Relaxed crystal structures

La2MgRh4Ge3 (P-4m2), relaxed in r2SCAN:
{"group": "P-4m2", "cell": {"a": 4.207, "c": 10.647}, "sites": [["La", "2g", 0, 0.5, 0.2521], ["Mg", "1a", 0, 0, 0], ["Rh", "1c", 0.5, 0.5, 0.5], ["Rh", "1d", 0, 0, 0.5], ["Rh", "2g", 0, 0.5, 0.8581], ["Ge", "1b", 0.5, 0.5, 0], ["Ge", "2g", 0, 0.5, 0.6234]]}

CaSc2Rh4Ge3 (P-4m2), relaxed in r2SCAN:
{"group": "P-4m2", "cell": {"a": 4.02, "c": 11.022}, "sites": [["Sc", "2g", 0, 0.5, 0.2805], ["Ca", "1a", 0, 0, 0], ["Rh", "1c", 0.5, 0.5, 0.5], ["Rh", "1d", 0, 0, 0.5], ["Rh", "2g", 0, 0.5, 0.8401], ["Ge", "1b", 0.5, 0.5, 0], ["Ge", "2g", 0, 0.5, 0.6258]]}

CaLa2Rh4Ge3 (P-4m2), relaxed in r2SCAN:
{"group": "P-4m2", "cell": {"a": 4.206, "c": 11.105}, "sites": [["La", "2g", 0, 0.5, 0.2617], ["Ca", "1a", 0, 0, 0], ["Rh", "1c", 0.5, 0.5, 0.5], ["Rh", "1d", 0, 0, 0.5], ["Rh", "2g", 0, 0.5, 0.8411], ["Ge", "1b", 0.5, 0.5, 0], ["Ge", "2g", 0, 0.5, 0.6181]]}

SrLa2Rh4Ge3 (P-4m2), relaxed in r2SCAN:
{"group": "P-4m2", "cell": {"a": 4.256, "c": 11.219}, "sites": [["La", "2g", 0, 0.5, 0.2673], ["Sr", "1a", 0, 0, 0], ["Rh", "1c", 0.5, 0.5, 0.5], ["Rh", "1d", 0, 0, 0.5], ["Rh", "2g", 0, 0.5, 0.8333], ["Ge", "1b", 0.5, 0.5, 0], ["Ge", "2g", 0, 0.5, 0.6153]]}

Sc2MgRh4Ge3 (P-4m2), relaxed in r2SCAN:
{"group": "P-4m2", "cell": {"a": 3.96, "c": 10.774}, "sites": [["Sc", "2g", 0, 0.5, 0.2632], ["Mg", "1a", 0, 0, 0], ["Rh", "1c", 0.5, 0.5, 0.5], ["Rh", "1d", 0, 0, 0.5], ["Rh", "2g", 0, 0.5, 0.8499], ["Ge", "1b", 0.5, 0.5, 0], ["Ge", "2g", 0, 0.5, 0.6298]]}

NaLa2Rh3PdGe3 (P-4m2), relaxed in r2SCAN:
{"group": "P-4m2", "cell": {"a": 4.169, "c": 11.015}, "sites": [["La", "2g", 0, 0.5, 0.2457], ["Na", "1a", 0, 0, 0], ["Rh", "1c", 0.5, 0.5, 0.5], ["Pd", "1d", 0, 0, 0.5], ["Rh", "2g", 0, 0.5, 0.8493], ["Ge", "1b", 0.5, 0.5, 0], ["Ge", "2g", 0, 0.5, 0.626]]}
